Relaxed surfaces of MoBi23SbAs7Te24 (Cm)

Miller indices refer to the conventional cell with roughly a = 17.6 Å, b = 17.3 Å, c = 12.3 Å, beta = 91.4°. A slab's termination, or an adsorbate's site, needn't be the most stable one. Unless it was free, the lattice is the bulk crystal's, which may come from another functional.

A (010) slab (14 As, 46 Bi, 2 Mo, 2 Sb and 48 Te atoms, net moment 6 μB), relaxed in r2SCAN+rVV10 with the first 70 atoms held:
112
Lattice="12.3054 0 0 0.3652 17.6902 0 0 0 31.9618" pbc="T T F"
Te 1.566 3.252 11.651
Te 7.816 3.32 11.651
Bi 4.518 3.441 11.651
Te 1.474 7.624 11.651
Sb 7.955 7.75 11.651
Mo 10.98 7.756 11.651
Bi 4.86 8.07 11.651
Te 1.713 12.118 11.651
Te 7.975 12.171 11.651
Bi 4.668 12.291 11.651
Te 1.945 16.382 11.651
Bi 11.304 16.545 11.651
As 8.047 16.646 11.651
Bi 5.201 16.906 11.651
Te 10.942 5.698 13.597
Te 10.977 9.797 13.614
Bi 1.79 1.024 13.809
As 4.675 1.068 13.817
Bi 7.932 1.202 13.8
Te 10.836 1.163 13.831
Te 4.558 5.525 13.811
Bi 1.92 9.897 13.817
As 4.833 9.916 13.812
Te 11.073 14.325 13.827
Te 4.696 14.368 13.818
Bi 8.165 14.721 13.811
Bi 8.002 5.793 13.908
Bi 8.05 10.106 13.855
Bi 11.121 7.696 15.949
Te 1.522 3.269 15.956
Te 7.827 3.317 15.981
Bi 4.452 3.451 15.983
Te 1.769 7.554 15.963
As 7.868 7.792 15.992
Bi 5.015 8.055 15.978
Te 1.704 12.115 16.006
Te 8.009 12.162 15.98
Bi 4.635 12.296 15.979
Te 1.952 16.399 15.999
Bi 11.303 16.541 16.013
As 8.05 16.638 15.97
Bi 5.197 16.9 15.984
Bi 1.737 1.052 18.145
Bi 7.868 1.261 18.107
Te 4.514 5.523 18.144
Te 10.891 5.48 18.135
As 4.858 9.913 18.145
Te 11.018 10.008 18.131
Bi 8.185 14.638 18.054
As 4.651 1.07 18.15
Bi 7.982 5.876 18.151
Bi 1.972 9.869 18.153
Bi 8.115 10.048 18.161
Te 4.74 14.37 18.151
Te 10.794 0.952 18.347
Te 11.125 14.543 18.364
Te 1.53 3.273 20.31
Te 7.792 3.326 20.31
Bi 4.485 3.446 20.31
Te 1.762 7.536 20.31
Bi 11.121 7.7 20.31
As 7.865 7.801 20.31
Bi 5.019 8.061 20.31
Te 1.749 12.097 20.31
Te 7.999 12.165 20.31
Bi 4.701 12.286 20.31
Te 1.656 16.47 20.31
Sb 8.138 16.595 20.31
Mo 11.163 16.601 20.31
Bi 5.043 16.915 20.31
Te 1.896 16.893 7.018
Te 1.771 11.893 7.205
Te 8.187 12.257 7.236
As 7.972 16.601 7.419
Bi 4.55 11.97 7.501
Bi 11.393 16.61 7.462
Bi 5.208 16.723 7.588
Bi 8.154 14.461 9.205
Te 10.748 1.156 9.372
Bi 8.238 10.268 9.358
Te 4.729 14.376 9.353
Te 11.207 14.397 9.354
Bi 7.806 0.75 9.489
As 4.6 1.001 9.506
Te 10.999 9.563 9.519
Bi 1.762 0.862 9.619
Bi 8 5.617 9.65
Bi 1.952 10.028 9.608
As 4.814 10.134 9.62
Te 4.649 5.597 9.667
Te 10.879 5.653 9.877
Te 11.061 14.498 22.085
As 4.631 1.289 22.342
Bi 1.944 9.707 22.342
Te 4.832 14.442 22.295
Bi 8.182 14.462 22.312
Te 10.816 0.717 22.443
Bi 1.769 1.183 22.354
Bi 7.988 9.595 22.473
As 4.783 9.846 22.456
Bi 8.055 1.423 22.604
Te 4.547 5.531 22.609
Te 11.024 5.551 22.608
Te 10.931 10.001 22.59
Bi 7.971 5.615 22.757
Bi 5.025 7.878 24.374
Bi 4.367 3.125 24.461
As 7.79 7.756 24.543
Bi 11.21 7.765 24.5
Te 8.005 3.412 24.726
Te 1.588 3.048 24.756
Te 1.714 8.048 24.944

A (001) slab (7 As, 23 Bi, 1 Mo, 1 Sb and 24 Te atoms, net moment 3 μB), relaxed in r2SCAN+rVV10 with the first 32 atoms held:
56
Lattice="12.3794 0 0 -0.2657 12.3765 0 0 0 24.2238" pbc="T T F"
Bi 5.558 0.615 10.354
Te 8.561 0.715 10.417
Bi 8.582 3.717 10.42
Te 11.583 3.802 10.417
Bi 11.618 6.807 10.354
Te 2.232 6.901 10.372
Bi 2.263 9.902 10.387
Te 5.262 9.997 10.372
As 2.345 0.728 10.601
As 5.374 3.827 10.626
As 8.403 6.921 10.626
As 11.436 10.017 10.601
Bi 11.894 0.475 10.666
Bi 2.533 3.575 10.821
Bi 5.568 6.667 10.825
Bi 8.594 9.767 10.821
Te 5.514 0.661 13.73
As 2.397 3.727 13.679
Te 8.544 3.754 13.72
As 5.424 6.808 13.676
Te 11.571 6.85 13.73
Te 2.226 9.938 13.696
As 8.439 9.9 13.679
Bi 2.559 0.58 13.814
Sb 11.711 0.654 13.767
Bi 2.54 6.609 13.833
Bi 5.561 9.695 13.833
Bi 11.589 9.806 13.814
Bi 8.736 0.409 13.855
Bi 11.892 3.634 13.855
Bi 5.53 3.697 13.88
Bi 8.536 6.769 13.88
Te 5.374 0.819 7.468
Te 8.378 3.917 7.512
Te 11.41 6.987 7.468
Te 2.065 10.096 7.478
Bi 2.266 0.843 7.787
Te 11.523 0.838 7.778
Bi 5.259 3.961 7.821
Bi 8.267 7.034 7.821
Bi 11.32 10.093 7.787
Te 2.157 3.952 7.873
Te 5.182 7.044 7.857
Te 8.209 10.135 7.873
Mo 11.799 0.568 16.496
Bi 2.388 3.675 16.539
Bi 8.491 9.91 16.539
Bi 5.41 6.821 16.555
Te 2.217 0.573 16.741
Te 2.292 6.804 16.745
Te 5.36 9.939 16.745
Te 11.588 10.147 16.741
Te 9.017 0.629 16.818
Te 11.679 3.348 16.818
Te 5.511 3.697 16.786
Te 8.535 6.788 16.786

A (100) slab (14 As, 46 Bi, 2 Mo, 2 Sb and 48 Te atoms, net moment 4.5 μB), relaxed in r2SCAN+rVV10 with the first 70 atoms held:
112
Lattice="12.3054 0 0 0 17.3182 0 0 0 32.3157" pbc="T T F"
Bi 1.737 2.166 11.708
As 4.651 2.16 11.726
Bi 1.79 6.502 11.679
As 4.675 6.494 11.723
Bi 1.79 10.817 11.679
As 4.675 10.824 11.723
Bi 1.737 15.152 11.708
As 4.651 15.158 11.726
Te 10.836 6.479 11.818
Te 10.836 10.839 11.818
Bi 7.868 2.204 11.916
Bi 7.932 6.51 11.858
Bi 7.932 10.808 11.858
Bi 7.868 15.114 11.916
Te 1.53 0 13.928
Te 1.522 4.354 13.925
Te 1.566 8.659 13.907
Te 1.522 12.964 13.925
Te 7.792 0 13.982
Te 7.827 4.329 13.973
Te 7.816 8.659 13.975
Te 7.827 12.989 13.973
Bi 4.485 0 14.102
Bi 4.452 4.327 14.106
Bi 4.518 8.659 14.096
Bi 4.452 12.991 14.106
Te 10.891 2.175 16.135
Te 10.891 15.143 16.135
Te 4.514 2.166 16.178
Te 4.558 6.499 16.181
Te 4.558 10.819 16.181
Te 4.514 15.152 16.178
Bi 8.002 6.403 16.448
Te 10.942 6.713 16.353
Te 10.942 10.605 16.353
Bi 8.002 10.915 16.448
Bi 7.982 2.159 16.532
Bi 7.982 15.159 16.532
Te 1.762 0 18.192
Te 1.769 4.347 18.209
Te 1.769 12.971 18.209
Te 1.474 8.659 18.28
Bi 11.121 0 18.356
As 7.868 4.319 18.448
Bi 11.121 4.361 18.351
Sb 7.955 8.659 18.405
Mo 10.98 8.659 18.411
As 7.868 12.999 18.448
Bi 11.121 12.957 18.351
As 7.865 0 18.456
Bi 5.019 0 18.717
Bi 5.015 4.333 18.71
Bi 4.86 8.659 18.725
Bi 5.015 12.985 18.71
Bi 1.972 2.157 20.524
Te 10.977 6.696 20.452
Te 10.977 10.622 20.452
Bi 1.972 15.161 20.524
As 4.858 2.165 20.568
Bi 1.92 6.493 20.553
As 4.833 6.499 20.571
Bi 1.92 10.825 20.553
As 4.833 10.82 20.571
As 4.858 15.153 20.568
Bi 8.115 2.149 20.703
Te 11.018 2.18 20.664
Te 11.018 15.138 20.664
Bi 8.115 15.169 20.703
Bi 8.05 6.455 20.761
Bi 8.05 10.863 20.761
Te 10.486 6.475 7.297
Te 10.486 10.843 7.297
Te 10.608 1.951 7.526
Te 10.608 15.367 7.526
Bi 7.755 2.368 7.603
Bi 7.755 14.95 7.603
Bi 7.682 6.481 7.802
Bi 7.682 10.838 7.802
Te 1.585 4.318 9.294
Te 1.555 8.659 9.274
Te 1.585 13 9.294
Te 1.21 0 9.401
Sb 7.707 0 9.419
Mo 10.728 0 9.584
As 7.677 4.322 9.608
Bi 10.946 4.298 9.578
As 7.648 8.659 9.603
Bi 10.927 8.659 9.567
As 7.677 12.996 9.608
Bi 10.946 13.02 9.578
Bi 4.644 0 9.925
Bi 4.799 4.322 9.914
Bi 4.792 8.659 9.915
Bi 4.799 12.997 9.914
Te 10.801 1.965 11.607
Te 10.801 15.353 11.607
Te 1.747 0 22.683
Te 7.997 0 22.742
Te 1.733 4.329 22.689
Te 1.713 8.659 22.708
Te 1.733 12.989 22.689
Te 8.006 4.308 22.758
Te 7.967 8.659 22.75
Te 8.006 13.01 22.758
Bi 4.77 0 23.091
Bi 4.749 4.339 23.102
Bi 4.732 8.659 23.111
Bi 4.749 12.979 23.102
Te 4.9 2.169 25.036
Te 4.9 15.149 25.036
Te 4.896 6.495 25.053
Te 4.896 10.823 25.053

A (201) slab (14 As, 46 Bi, 2 Mo, 2 Sb and 48 Te atoms, net moment 5.6 μB), relaxed in r2SCAN+rVV10 with the first 40 atoms held:
112
Lattice="17.3182 0 0 8.6591 15.3031 0 0 0 28.8049" pbc="T T F"
Sb 17.318 5.709 12.534
Te 15.355 9.359 12.458
Te 19.281 9.359 12.458
As 4.34 5.663 12.62
As 8.659 5.665 12.628
As 12.978 5.663 12.62
Te 6.479 9.515 12.607
Te 10.839 9.515 12.607
Te 8.659 13.199 12.557
Te 12.964 13.173 12.597
Te 17.318 13.182 12.595
Te 21.672 13.173 12.597
Te 6.493 1.614 12.706
Te 10.825 1.614 12.706
Te 2.16 1.651 12.683
Te 15.158 1.651 12.683
Bi 6.51 7.168 14.317
Bi 10.808 7.168 14.317
Bi 15.114 7.149 14.402
Bi 19.522 7.149 14.402
Bi 4.326 3.487 14.483
Bi 8.659 3.493 14.486
Bi 12.992 3.487 14.483
Bi 17.318 3.369 14.585
Te 8.659 0.533 15.94
Te 4.312 0.548 15.95
Te 13.007 0.548 15.95
As 6.494 4.432 16.09
As 10.824 4.432 16.09
As 15.158 4.414 16.106
As 19.479 4.414 16.106
Te 8.659 8.297 16.112
Te 12.989 8.304 16.104
Te 17.318 8.281 16.131
Te 21.647 8.304 16.104
Te 15.143 12.054 16.098
Te 19.494 12.054 16.098
Te 17.318 0.348 16.178
Te 10.605 12.222 16.246
Te 24.031 12.222 16.246
Bi 6.58 1.563 7.615
Bi 12.962 13.354 7.624
Bi 8.643 13.294 7.653
Bi 21.645 13.269 7.659
Bi 17.376 13.08 7.761
Te 8.679 10.624 8.747
Te 13.042 10.731 8.726
Te 21.61 10.617 8.76
Te 4.407 2.91 8.919
Te 17.245 10.415 8.939
Te 8.676 2.967 8.951
Te 12.922 3.046 9.029
Te 17.335 3.052 8.993
Te 6.477 6.802 9.037
Te 10.834 6.787 9.034
As 10.791 14.441 9.047
As 23.798 14.422 9.047
Te 15.374 6.968 9.146
As 15.195 14.404 9.067
As 19.463 14.367 9.063
Te 19.269 6.973 9.159
Bi 15.148 4.345 10.597
Bi 10.779 12.114 10.707
Bi 23.818 12.133 10.749
Bi 6.504 4.466 10.841
Bi 19.361 4.462 10.765
Bi 13.018 7.973 10.842
Bi 19.548 12.084 10.791
Bi 17.316 0.574 10.935
Bi 11.013 4.488 10.907
Bi 8.668 8.05 10.865
Bi 21.626 8.015 10.871
Mo 17.334 8.089 10.862
Bi 15.124 11.938 10.896
Bi 4.318 0.447 11.042
Bi 8.678 0.446 11.037
Bi 13 0.558 10.956
Bi 10.841 1.999 17.641
Bi 6.515 2.017 17.651
Bi 2.203 2.057 17.747
Bi 12.975 13.325 17.818
Bi 17.352 13.285 17.808
Bi 15.138 1.796 17.914
Bi 6.464 9.7 17.921
Bi 15.174 9.661 17.877
Mo 8.632 13.459 17.92
Bi 10.633 9.826 17.973
Bi 19.661 9.765 18.006
Bi 21.771 13.304 17.958
Bi 4.339 5.699 18.316
Bi 8.672 5.7 18.299
Bi 12.985 5.684 18.286
Bi 17.321 5.681 18.303
Te 8.663 3.083 19.64
As 13.081 10.898 19.579
As 17.264 10.906 19.594
As 21.637 10.905 19.629
Sb 8.582 11.235 19.645
Te 24.017 14.587 19.601
Te 4.373 3.103 19.685
Te 12.947 3.091 19.693
Te 17.345 3.098 19.726
Te 10.606 14.522 19.658
Te 15.147 7.001 19.846
Te 19.493 14.635 19.846
Te 15.1 14.661 19.829
Te 6.501 7.021 19.863
Te 10.831 6.999 19.858
Te 19.49 6.982 19.88
Bi 19.47 12.033 20.972
Bi 15.155 12.094 21.031
Bi 11.036 12.06 21.098
